Relaxed structures: amorphous SiO2/HfO2 with an oxide layer of 75% Dy and 25% Mo

Each slab has the added oxide between SiO2 below and HfO2 above. Learned potentials melted, quenched and relaxed it. DFT then relaxed only its middle, for up to 12 steps.

A slab (Dy6Hf24Mo2O111Si24), relaxed in r2SCAN:
167
Lattice="10.5 0 0 0 10.5 0 0 0 30" pbc="T T F"
O 8.393 4.509 5.28
O 8.244 7.063 5.27
O 7.973 9.884 5.355
O 0.347 5.81 5.492
O 7.394 2.097 5.622
O 5.726 4.216 5.755
O 3.001 4.612 5.784
Si 9.213 5.822 5.807
O 9.852 1.128 5.958
Si 8.248 0.815 6.131
Si 7.237 3.66 6.059
Si 8.273 8.459 6.112
O 0.649 3.451 6.202
Si 1.443 4.853 6.295
O 4.195 2.248 6.391
Si 4.308 3.884 6.479
O 9.821 8.393 6.548
Si 0.405 1.994 6.839
O 1.873 1.411 7.089
O 9.158 5.789 7.433
O 1.326 9.439 7.358
Si 3.43 1.327 7.479
O 7.431 8.527 7.527
O 3.8 10.243 7.584
O 7.784 0.582 7.685
O 7.485 3.846 7.672
O 1.698 5.361 7.825
Si 0.031 8.687 7.951
O 4.382 4.26 8.082
O 3.086 7.684 8.146
O 10.147 2.132 8.234
Si 2.68 9.255 8.206
Si 8.338 4.94 8.53
Si 7.905 9.722 8.566
Si 1.965 6.646 8.764
O 0.535 7.417 8.821
O 9.495 9.501 8.895
O 3.798 1.893 8.951
Si 4.168 3.38 9.419
O 7.488 5.91 9.524
O 9.282 4.155 9.564
Si 9.763 2.609 9.729
O 2.199 9.535 9.791
O 6.902 9.722 9.802
O 2.885 3.884 10.238
O 2.583 6.414 10.234
O 5.448 3.512 10.393
O 8.778 1.591 10.462
O 0.52 2.731 10.795
Si 7.506 6.201 11.11
Si 2.804 5.161 11.224
O 6.594 7.538 11.336
Si 6.977 9.108 11.269
Si 1.766 9.286 11.358
O 0.519 8.235 11.689
O 8.932 6.645 11.755
O 8.523 9.312 11.801
Si 5.481 4.075 11.933
O 6.872 5.004 12.028
O 1.413 5.068 12.04
O 1.214 0.105 12.108
O 4.192 5.102 12.082
O 3.155 8.767 12.074
O 5.808 9.828 12.149
Si 0.708 3.62 12.194
Si 9.542 8.054 12.349
Dy 9.666 1.23 12.372
O 9.695 3.582 12.747
O 5.586 2.844 12.944
Si 4.462 9.099 12.974
O 1.671 2.733 13.103
O 7.971 1.649 13.68
Hf 6.086 0.99 13.834
O 5.003 7.877 13.812
O 4.147 10.48 13.77
O 9.27 8.168 13.931
Dy 2.173 0.945 13.97
Dy 8.161 3.757 14.337
Dy 6.819 7.271 14.732
O 0.103 0.815 14.78
O 6.297 5.023 14.829
O 6.889 9.868 14.783
O 10.127 3.502 15.431
O 1.249 6.152 15.494
O 5.559 1.525 15.605
O 8.969 5.84 15.695
Dy 9.232 9.74 15.652
O 2.462 1.772 16.025
Mo 0.197 5.118 16.31
Si 6.209 4.599 16.426
O 7.44 3.517 16.54
O 7.482 8.336 16.497
Hf 0.531 2.046 16.552
O 8.149 0.698 16.893
Hf 6.389 10.201 16.867
O 4.247 10.205 17.04
Hf 4.209 1.983 17.077
O 4.875 3.935 17.121
O 6.536 6.04 17.097
O 1.329 3.93 17.24
O 0.314 0.1 17.251
Hf 8.393 6.791 17.526
O 9.666 8.452 17.615
O 10.133 5.69 17.983
O 5.918 1.397 18.208
Hf 7.942 2.298 18.279
O 9.962 2.615 18.256
O 1.635 8.135 18.405
Hf 3.466 9.147 18.515
Mo 0.388 9.388 18.657
O 3.195 2.354 18.791
O 4.519 7.595 18.77
O 6.532 9.384 18.754
O 1.838 10.49 19.275
O 7.314 3.932 19.355
O 7.872 6.72 19.416
Hf 0.759 3.99 19.503
O 2.384 4.891 19.706
Dy 4.389 4.24 19.765
O 7.953 1.184 19.885
Hf 6.116 7.624 19.968
O 4.157 10.248 19.982
Hf 6.203 0.411 20.185
O 10.175 9.482 20.284
Hf 2.905 1.317 20.448
O 10.113 5.267 20.643
O 4.934 2.171 20.708
Hf 8.083 5.041 20.741
O 5.26 5.928 20.671
O 1.136 2.368 20.775
O 6.121 9.095 21.296
O 7.226 6.544 21.837
O 8.825 3.62 22.13
O 9.467 7.671 22.071
O 3.75 4.074 22.304
O 6.381 0.692 22.413
O 9.088 0.797 22.442
O 6.278 4.139 22.423
O 3.817 7.544 22.428
Hf 10.175 9.604 22.378
O 3.768 0.694 22.464
O 0.996 4.167 22.647
Hf 0.326 6.163 22.63
Hf 5.258 2.421 22.8
Hf 5.364 5.954 22.83
Hf 10.425 2.365 22.907
O 1.068 0.508 22.971
Hf 5.165 9.633 23.142
O 1.089 8.111 23.177
Hf 7.939 7.375 23.501
O 5.963 7.902 23.631
Hf 7.85 4.067 23.825
O 9.242 5.8 23.837
Hf 2.544 4.17 23.949
O 8.678 9.275 23.94
Hf 7.718 0.754 23.978
Hf 2.643 0.89 24.11
Hf 2.784 7.516 24.086
O 3.891 2.491 24.34
O 6.612 2.506 24.308
O 6.812 5.741 24.327
O 3.969 5.782 24.349
O 1.514 5.925 24.391
O 9.087 2.424 24.459
O 1.413 2.5 24.512
O 3.345 9.471 24.535
O 6.101 10.311 24.718

A slab (Dy6Hf24Mo2O111Si24), relaxed in r2SCAN:
167
Lattice="10.5 0 0 0 10.5 0 0 0 30" pbc="T T F"
O 4.413 2.258 5.43
O 3.94 5.146 5.48
O 2.058 3.404 5.619
O 4.41 7.723 5.734
O 5.436 10.142 5.821
O 2.868 0.084 5.891
O 1.858 6.798 5.889
O 9.622 7.086 5.938
Si 3.628 3.621 5.964
O 0.536 1.276 6.128
O 7.02 7.79 6.096
Si 4.308 0.776 6.179
Si 3.434 6.524 6.216
O 0.703 9.109 6.309
Si 5.616 8.594 6.385
Si 0.883 2.815 6.548
O 10.113 3.799 6.46
O 7.891 5.193 6.569
Si 0.564 7.515 6.566
Si 1.424 10.497 6.627
Si 8.194 6.815 6.69
Si 8.693 3.921 7.233
O 8.135 2.381 7.281
O 3.928 3.719 7.553
O 4.317 1.161 7.77
O 3.536 6.479 7.826
O 5.439 8.671 8.002
O 1.507 2.741 8.064
O 1.609 0.13 8.249
O 0.491 7.145 8.162
O 6.822 0.281 8.299
O 8.406 7.182 8.27
Si 4.563 2.6 8.507
Si 7.302 1.797 8.565
O 6.127 2.892 8.605
O 8.848 4.271 8.794
Si 1.221 1.483 9.051
Si 9.74 7.282 9.209
Si 6.03 9.64 9.152
Si 3.815 6.565 9.387
O 10.147 1.445 9.466
O 5.403 6.314 9.762
O 3.322 8.039 9.888
O 3.967 2.896 9.986
O 4.769 10.22 10.007
O 7.808 1.833 10.108
O 3.001 5.375 10.086
O 10.031 8.499 10.213
Si 8.878 4.742 10.293
O 9.682 6.105 10.341
O 6.907 8.898 10.314
O 1.885 1.443 10.532
Si 9.271 1.979 10.726
O 7.378 4.681 10.811
Si 3.902 9.164 10.877
O 9.774 3.571 10.986
Si 3.569 4.145 10.992
Si 6.092 5.615 11.08
O 4.944 4.688 11.729
Si 0.169 8.425 11.773
Si 6.491 8.364 11.817
Si 1.749 0.543 11.895
O 2.991 9.994 11.915
O 0.448 10.084 11.86
O 6.766 6.786 11.978
O 4.837 8.398 11.967
O 2.465 3.827 12.07
O 1.537 7.677 12.092
O 9.399 1.574 12.255
Dy 0.639 3.24 12.815
O 9.599 8.319 12.961
O 7.06 9.275 12.996
O 1.616 1.383 13.222
Dy 9.278 10.352 13.638
O 10.063 4.937 13.756
Dy 2.778 8.224 13.845
O 4.68 0.067 14.284
O 1.729 6.499 14.865
Hf 6.381 8.963 14.947
O 4.581 8.01 15.079
O 7.69 0.008 15.187
O 7.23 7.244 15.152
Mo 0.286 5.546 15.263
O 10.139 0.771 15.519
O 5.673 2.414 15.476
Mo 4.501 1.11 15.686
O 2.885 1.75 15.735
O 2.04 9.028 15.724
O 0.84 4.034 16.037
O 9.577 6.355 16.238
Dy 0.941 1.946 16.838
Hf 8.756 0.088 16.913
O 9.976 8.923 16.896
O 4.821 10.313 16.949
Si 1.065 8.976 17.023
Hf 7.534 6.875 17.052
Dy 3.921 8.153 17.125
O 7.021 8.93 17.149
Dy 6.487 3.171 17.401
O 7.775 4.939 17.672
O 7.121 1.16 17.829
O 1.462 10.352 17.848
O 9.501 1.758 17.919
O 1.794 7.765 17.924
O 5.549 6.724 17.962
O 4.649 2.451 18.152
O 8.588 7.085 18.792
Hf 6.276 10.033 18.846
O 1.528 2.123 18.983
O 1.333 5.168 19.061
O 4.517 8.934 19.11
O 8.479 10.071 19.13
O 7.117 3.337 19.595
Hf 8.353 5.046 19.638
Hf 8.491 1.762 19.705
Hf 1.413 0.231 19.82
Hf 1.407 6.98 19.819
O 9.693 3.561 20.04
Hf 5.224 7.226 19.974
O 0.415 8.858 19.995
Hf 4.585 2.34 20.083
Hf 1.32 3.618 20.213
Hf 8.86 8.367 20.22
O 6.775 8.578 20.221
O 6.479 0.922 20.413
O 3.284 6.622 20.446
O 3.274 0.786 20.508
O 3.305 3.693 20.542
O 10.226 0.924 20.593
O 6.743 5.927 20.55
O 10.057 6.325 20.596
O 1.461 2.21 22.16
O 4.962 2.208 22.157
O 8.463 2.208 22.158
O 1.461 7.461 22.167
O 4.961 7.459 22.162
O 8.466 7.457 22.165
O 1.464 4.935 22.36
O 4.962 4.934 22.358
O 8.465 4.933 22.358
O 1.464 10.183 22.357
O 4.964 10.182 22.355
O 8.467 10.181 22.357
Hf 3.214 0.797 22.642
Hf 6.716 0.795 22.642
Hf 10.215 0.797 22.644
Hf 6.715 6.046 22.648
Hf 3.213 6.049 22.65
Hf 10.214 6.049 22.651
Hf 1.463 3.461 23.746
Hf 4.963 3.459 23.743
Hf 8.464 3.459 23.744
Hf 1.464 8.713 23.75
Hf 4.964 8.712 23.746
Hf 8.466 8.711 23.748
O 3.216 2.166 24.113
O 6.714 2.167 24.111
O 10.211 2.165 24.116
O 3.219 7.417 24.122
O 6.711 7.418 24.117
O 10.212 7.416 24.126
O 3.212 4.607 24.173
O 6.714 4.607 24.171
O 10.214 4.606 24.173
O 3.213 9.859 24.17
O 6.715 9.859 24.169
O 10.216 9.858 24.173

A slab (Dy6Hf24Mo2O111Si24), relaxed in r2SCAN:
167
Lattice="10.5 0 0 0 10.5 0 0 0 30" pbc="T T F"
O 0.461 9.756 5.395
O 0.655 1.933 5.501
O 9.621 7.134 5.591
O 3.019 0.403 5.828
O 9.746 4.379 5.895
Si 1.363 0.512 6.005
Si 9.87 8.713 6.089
O 8.379 9.39 6.079
Si 10.28 2.947 6.486
Si 9.252 5.818 6.538
O 5.738 10.232 6.508
O 7.651 5.815 6.944
O 3.642 8.702 6.946
Si 4.124 10.233 6.886
O 8.962 2.128 7.024
O 4.944 6.432 7.022
Si 7.14 9.61 7.136
O 2.16 6.698 7.485
O 0.056 8.493 7.542
O 1.25 0.537 7.621
Si 6.43 6.566 7.736
Si 3.674 7.267 7.657
O 0.745 3.134 7.801
O 6.796 8.162 7.799
O 10.139 5.967 7.895
Si 0.728 7.141 8.137
O 7.773 0.113 8.249
O 4.055 0.388 8.379
Si 8.644 1.46 8.475
Si 0.999 1.764 8.658
O 10.101 1.217 9.264
O 6.143 5.999 9.258
O 3.961 7.389 9.252
O 2.186 2.314 9.533
O 8.074 2.396 9.694
O 0.815 7.628 9.669
O 3.834 4.612 9.757
Si 4.094 0.558 9.984
Si 4.666 6.035 9.973
Si 3.215 3.233 10.394
O 4.378 2.101 10.486
O 2.7 10.411 10.556
O 5.293 10.287 10.775
O 1.384 5.602 11.019
Si 8.854 2.571 11.149
O 10.138 3.593 11.18
Si 1.019 7.162 11.182
O 4.844 6.204 11.555
O 2.34 3.454 11.745
O 2.191 8.098 11.833
O 9.361 1.215 11.926
Si 0.946 4.293 11.888
Si 2.388 9.707 11.986
O 7.641 3.137 12.056
O 10.194 7.21 12.137
Si 5.318 10.283 12.408
O 0.998 10.231 12.617
O 5.227 3.812 12.724
Si 4.735 5.351 12.941
O 3.708 10.068 12.915
O 5.94 1.209 13.003
Si 6.423 2.779 13.042
Si 10.469 0.908 13.075
O 6.039 9.05 13.059
O 0.489 4.979 13.328
O 3.277 5.395 13.539
Si 10.023 6.367 13.527
O 0.833 2.17 13.571
O 8.568 5.929 13.945
O 5.678 6.096 14.037
O 9.734 0.471 14.498
O 6.993 3.019 14.567
Dy 4.961 8.096 14.647
O 0.327 7.117 14.725
Dy 1.99 5.722 15.141
Dy 7.202 5.191 15.34
O 2.921 7.876 15.361
Dy 7.892 1.128 15.473
O 6.661 9.668 15.582
Dy 0.909 1.82 15.676
O 3.109 2.646 16.024
O 0.795 4.04 16.146
O 6.336 7.229 16.35
Dy 1.078 8.442 16.372
O 9.344 2.52 16.552
O 5.345 4.208 16.587
O 8.946 7.997 16.768
O 1.635 0.097 16.937
Mo 7.354 8.643 16.893
Si 9.944 3.962 17.017
O 8.789 5.107 17.037
O 5.456 1.448 17.141
Mo 4.374 2.873 17.18
O 8.448 10.455 17.216
O 1.664 6.476 17.254
O 6.624 9.191 18.541
O 3.76 4.126 18.615
O 10.433 4.109 18.611
O 3.58 1.662 18.805
O 0.164 9.388 18.759
O 3.626 9.575 18.848
O 0.152 1.498 18.939
Hf 1.828 0.167 18.975
O 6.98 4.174 18.96
Hf 1.808 5.714 19.045
O 7.049 6.698 18.962
Hf 9.002 0.303 19.074
O 3.672 6.678 19.087
Hf 5.28 0.292 19.199
O 7.134 1.279 19.19
Hf 8.72 5.475 19.215
O 10.45 6.628 19.165
Hf 5.358 5.464 19.345
Hf 0.106 2.876 20.432
O 1.814 4.085 20.407
Hf 0.056 8.161 20.44
Hf 3.573 8.217 20.439
O 8.724 9.295 20.41
Hf 7.108 2.839 20.471
Hf 3.501 2.916 20.473
Hf 7.035 8.118 20.459
O 8.875 4.05 20.646
O 1.821 9.311 20.597
O 5.365 9.351 20.691
O 5.229 4.071 20.767
O 1.828 6.83 20.85
O 1.875 1.549 20.865
O 5.22 1.539 20.855
O 8.923 1.557 20.903
O 5.381 6.783 20.933
O 8.711 6.796 20.933
O 0.069 2.7 22.571
O 3.567 2.701 22.569
O 7.068 2.702 22.569
O 0.072 7.952 22.565
O 3.57 7.951 22.567
O 7.072 7.953 22.566
O 0.069 0.173 22.765
O 3.569 0.174 22.762
O 7.071 0.176 22.763
O 0.066 5.424 22.765
O 3.57 5.425 22.764
O 7.067 5.424 22.764
Hf 1.818 6.538 23.049
Hf 1.818 1.288 23.053
Hf 5.32 1.289 23.051
Hf 8.821 1.289 23.054
Hf 5.319 6.54 23.05
Hf 8.817 6.538 23.051
Hf 0.068 3.952 24.155
Hf 3.568 3.952 24.154
Hf 7.066 3.952 24.153
Hf 0.069 9.2 24.152
Hf 3.569 9.202 24.151
Hf 7.07 9.203 24.151
O 1.819 2.656 24.526
O 5.318 2.656 24.523
O 8.82 2.657 24.526
O 1.818 7.906 24.52
O 5.321 7.908 24.521
O 8.819 7.907 24.522
O 1.818 5.098 24.576
O 5.318 5.098 24.578
O 8.815 5.098 24.579
O 1.819 10.347 24.579
O 5.318 10.348 24.576
O 8.818 10.349 24.58

A slab (Dy6Hf24Mo2O111Si24), relaxed in r2SCAN:
167
Lattice="10.5 0 0 0 10.5 0 0 0 30" pbc="T T F"
O 3.448 8.718 5.332
O 0.634 7.739 5.486
O 6.03 9.548 5.461
O 8.596 8.468 5.82
O 4.009 0.845 5.928
Si 4.506 9.771 6.043
O 7.993 0.663 6.093
Si 2.166 7.961 6.057
O 9.42 3.087 6.211
Si 7.485 9.611 6.234
O 9.349 5.873 6.303
O 2.666 6.396 6.284
O 3.148 3.468 6.395
Si 9.773 7.464 6.376
O 10.472 0.589 6.477
Si 9.185 1.55 6.771
Si 3.411 1.947 6.99
Si 9.834 4.478 7.017
Si 2.521 4.906 6.992
O 0.948 4.583 7.165
O 1.863 9.152 7.172
Si 1.078 0.036 7.533
O 2.069 1.305 7.649
O 4.611 9.432 7.64
O 7.209 9.273 7.797
O 10.144 7.732 7.953
O 4.399 2.02 8.288
O 3.348 5.159 8.349
O 8.902 1.745 8.371
O 9.188 4.302 8.505
Si 5.838 8.989 8.595
O 0.243 10.16 8.873
O 5.655 7.423 8.983
Si 0.185 8.569 9.276
Si 9.22 2.952 9.457
Si 3.868 1.81 9.789
O 2.97 0.476 9.852
O 3.084 3.179 9.991
Si 3.334 4.768 9.952
O 1.694 8.535 9.968
O 5.659 9.736 10.003
O 0.065 2.387 10.201
Si 5.818 6.543 10.331
O 4.784 5.322 10.4
O 7.287 5.925 10.401
O 9.746 8.093 10.508
O 8.255 3.461 10.664
Si 2.281 9.845 10.772
O 4.973 1.74 10.967
O 2.271 5.179 11.124
Si 8.059 4.913 11.418
Si 5.138 9.141 11.435
O 1.151 0.21 11.608
Si 0.579 1.796 11.639
O 5.569 7.593 11.575
O 9.493 5.698 11.657
O 3.522 9.277 11.66
Si 9.915 7.242 11.889
O 1.799 2.685 12.195
Si 5.25 1.222 12.447
O 5.848 10.178 12.45
Si 2.35 4.233 12.521
O 9.899 1.849 12.74
O 0.865 7.329 12.688
O 7.332 4.774 12.822
O 3.893 4.065 12.931
O 9.178 8.055 13.162
O 6.292 2.077 13.316
O 4.098 1.049 13.608
O 1.376 4.705 13.703
Dy 5.657 4.274 14.022
Si 0.129 7.944 14.041
Dy 9.423 0.403 14.319
O 0.635 9.442 14.4
Dy 10.431 3.433 14.585
O 3.398 8.606 14.636
Dy 2.455 0.256 14.757
O 7.323 10.064 14.987
Hf 5.802 1.007 15.094
O 0.833 1.597 15.092
O 8.44 2.267 15.064
O 4.42 5.946 15.104
O 10.478 7.115 15.399
O 5.811 2.87 15.785
Mo 3.717 7.371 15.818
O 4.195 0.455 16.26
O 7.198 4.941 16.46
O 7.971 7.576 16.622
O 9.518 0.044 16.66
Hf 7.698 2.926 16.68
O 9.694 3.915 16.738
O 2.283 7.146 16.807
Hf 7.747 9.576 16.878
O 6.815 0.921 17.044
O 4.939 8.041 16.999
Si 7.597 6.197 17.337
Dy 0.096 7.463 17.466
O 4.451 4.88 18.1
Dy 5.018 0.679 18.279
O 8.728 2.222 18.44
O 8.883 5.925 18.369
Hf 10.145 0.463 18.525
O 1.114 9.48 18.486
Hf 10.041 4.054 18.641
O 0.916 5.607 18.584
O 6.519 6.426 18.587
O 9.008 9.22 18.639
O 0.793 2.325 18.699
O 6.483 9.376 18.651
O 6.184 2.72 18.814
Hf 5.034 7.91 19.034
O 3.712 2.213 19.228
Mo 4.772 3.845 19.383
O 3.941 9.645 19.462
O 3.293 7.218 19.736
Hf 7.688 2.179 20.247
O 8.554 4.121 20.212
Hf 2.134 9.212 20.168
O 8.966 0.593 20.34
Hf 1.995 2.466 20.27
Hf 1.922 5.892 20.259
Hf 7.682 6.028 20.293
Hf 7.765 9.343 20.294
O 3.287 4.257 20.476
O 1.297 0.582 20.677
O 6.343 0.687 20.699
O 0.785 4.083 20.727
O 5.944 4.474 20.683
O 8.694 7.606 20.667
O 0.969 7.62 20.758
O 6.122 7.685 20.751
O 2.094 2.405 22.393
O 7.344 2.395 22.394
O 2.097 5.894 22.388
O 7.346 5.897 22.391
O 2.096 9.397 22.392
O 7.347 9.391 22.393
O 4.819 2.395 22.587
O 10.067 2.4 22.584
O 4.821 5.895 22.584
O 10.07 5.897 22.581
O 4.821 9.394 22.584
O 10.072 9.4 22.587
Hf 5.935 0.644 22.878
Hf 0.685 0.65 22.877
Hf 0.687 4.149 22.874
Hf 5.936 4.146 22.877
Hf 0.688 7.646 22.872
Hf 5.939 7.644 22.877
Hf 3.351 2.396 23.975
Hf 8.601 2.397 23.977
Hf 3.352 5.894 23.973
Hf 8.604 5.895 23.974
Hf 3.352 9.393 23.975
Hf 8.602 9.395 23.976
O 7.308 0.646 24.347
O 2.058 0.652 24.346
O 7.31 4.149 24.347
O 2.059 4.152 24.35
O 2.06 7.646 24.344
O 4.498 0.643 24.4
O 9.749 0.648 24.402
O 4.501 4.145 24.401
O 9.752 4.147 24.4
O 4.501 7.644 24.401
O 7.311 7.646 24.351
O 9.752 7.645 24.397

A slab (Dy6Hf24Mo2O111Si24), relaxed in r2SCAN:
167
Lattice="10.5 0 0 0 10.5 0 0 0 30" pbc="T T F"
O 0.962 0.732 5.521
O 6.463 9.793 5.467
O 8.982 10.395 5.528
O 3.79 0.089 5.749
O 8.366 7.775 5.705
O 9.45 2.54 5.769
O 7.145 3.904 5.848
Si 7.912 9.303 6.046
Si 9.97 1.032 6.128
O 9.337 5.275 6.078
O 4.889 5.607 6.151
O 4.597 8.189 6.195
Si 5.062 9.721 6.305
Si 2.286 0.317 6.385
O 4.737 3.018 6.391
Si 8.681 3.822 6.416
Si 5.747 4.28 6.583
Si 9.066 6.73 6.76
Si 4.341 6.861 7.056
O 0.046 7.358 7.09
O 1.889 9.407 7.096
O 2.49 1.681 7.258
O 2.732 6.909 7.401
Si 3.699 2.698 7.581
O 9.979 0.842 7.744
Si 1.471 7.931 7.654
O 7.829 9.237 7.68
O 5.452 10.163 7.844
O 8.748 3.639 8.036
O 8.011 6.479 8.02
O 3.157 4.156 8.121
O 6.177 4.528 8.134
O 5.326 6.929 8.366
Si 6.609 5.971 8.74
Si 6.807 9.943 8.734
O 4.516 2.015 8.8
O 0.675 4.201 8.76
O 7.711 0.701 9.243
Si 9.354 0.743 9.248
O 1.154 8.188 9.18
Si 9.737 3.635 9.304
Si 2.18 4.379 9.391
O 9.826 2.133 9.941
O 6.513 8.98 9.997
O 2.363 5.846 10.104
O 9.904 9.929 10.093
Si 3.897 2.067 10.34
O 6.814 6.34 10.333
Si 0.042 8.446 10.301
O 2.634 3.167 10.371
O 9.05 4.603 10.398
O 9.417 7.266 10.466
O 3.381 0.673 10.934
Si 6.627 7.791 11.073
O 5.068 2.71 11.346
Si 9.444 5.83 11.367
Si 1.717 6.557 11.449
O 1.024 8.079 11.563
O 0.507 5.547 11.784
O 5.183 7.621 11.914
O 7.463 8.357 12.381
O 2.851 6.683 12.553
O 4.853 4.965 12.668
O 8.654 5.998 12.722
Si 4.635 3.347 12.778
Si 4.394 6.486 12.894
Dy 3.02 0.574 13.056
O 7.182 0.656 13.232
O 3.266 2.712 13.28
Hf 5.949 8.752 13.8
O 4.821 10.341 13.986
O 5.646 2.971 14.088
Dy 9.238 7.588 14.072
O 1.781 9.758 14.179
O 4.839 7.163 14.291
O 0.775 6.827 14.495
Mo 6.755 1.484 14.69
O 3.037 5.068 14.771
O 8.339 2.267 15.069
O 7.239 8.059 15.232
Mo 1.467 5.507 15.42
O 9.902 9.391 15.353
O 0.3 4.199 15.496
Si 1.008 9.794 15.566
O 6.783 0.111 15.843
O 8.833 6.216 15.821
O 0.874 0.842 16.147
Dy 4.578 4 16.093
Si 7.476 6.899 16.36
Dy 8.652 4.047 16.536
Dy 9.073 0.624 16.558
O 6.182 2.605 16.63
O 6.377 5.699 16.58
O 2.857 2.96 16.666
O 1.594 9.01 16.881
O 1.788 6.037 17.112
O 9.823 2.484 17.393
Hf 1.341 2.235 17.594
O 7.579 7.509 17.886
O 7.536 0.786 18.335
O 4.786 4.277 18.435
O 9.757 4.746 18.377
O 9.96 0.086 18.457
O 4.893 0.622 18.511
O 7.37 4.059 18.512
O 5.014 7.498 18.531
Dy 6.287 9.4 18.488
Hf 6.17 2.302 18.654
Hf 0.985 9.384 18.728
Hf 6.25 5.826 18.768
O 10.499 7.581 18.751
O 2.04 0.86 18.928
Hf 0.878 5.696 18.908
O 1.861 3.787 19.122
O 2.581 9.098 19.912
Hf 3.671 0.461 20.038
O 2.546 6.092 20.036
O 7.77 9.27 20.04
Hf 8.834 0.676 20.056
Hf 8.808 4.026 20.067
Hf 3.572 4.232 20.051
O 7.707 6.014 20.14
Hf 3.871 7.601 20.146
Hf 8.964 7.658 20.102
O 7.497 2.337 20.292
O 4.571 2.388 20.399
O 10.05 2.369 20.512
O 5.025 5.783 20.55
O 5.008 9.38 20.537
O 10.227 5.787 20.64
O 10.269 9.378 20.622
O 3.767 0.609 22.217
O 9.02 0.615 22.203
O 3.768 4.098 22.224
O 9.02 4.111 22.203
O 3.77 7.597 22.216
O 9.022 7.609 22.2
O 1.045 0.611 22.412
O 6.291 0.611 22.401
O 1.046 4.109 22.416
O 6.293 4.109 22.406
O 1.048 7.611 22.407
O 6.294 7.607 22.397
Hf 5.173 2.359 22.703
Hf 10.43 2.361 22.695
Hf 5.175 5.857 22.702
Hf 10.431 5.861 22.691
Hf 5.177 9.357 22.694
Hf 10.432 9.361 22.692
Hf 2.513 0.607 23.803
Hf 7.761 0.611 23.785
Hf 2.511 4.106 23.808
Hf 7.764 4.111 23.788
Hf 2.513 7.606 23.801
Hf 7.764 7.61 23.783
O 1.361 2.358 24.232
O 3.804 2.351 24.181
O 6.612 2.361 24.222
O 9.051 2.365 24.16
O 1.36 5.861 24.228
O 3.803 5.855 24.176
O 6.613 5.864 24.222
O 9.052 5.865 24.155
O 1.361 9.358 24.229
O 3.804 9.352 24.165
O 6.613 9.361 24.215
O 9.052 9.361 24.153
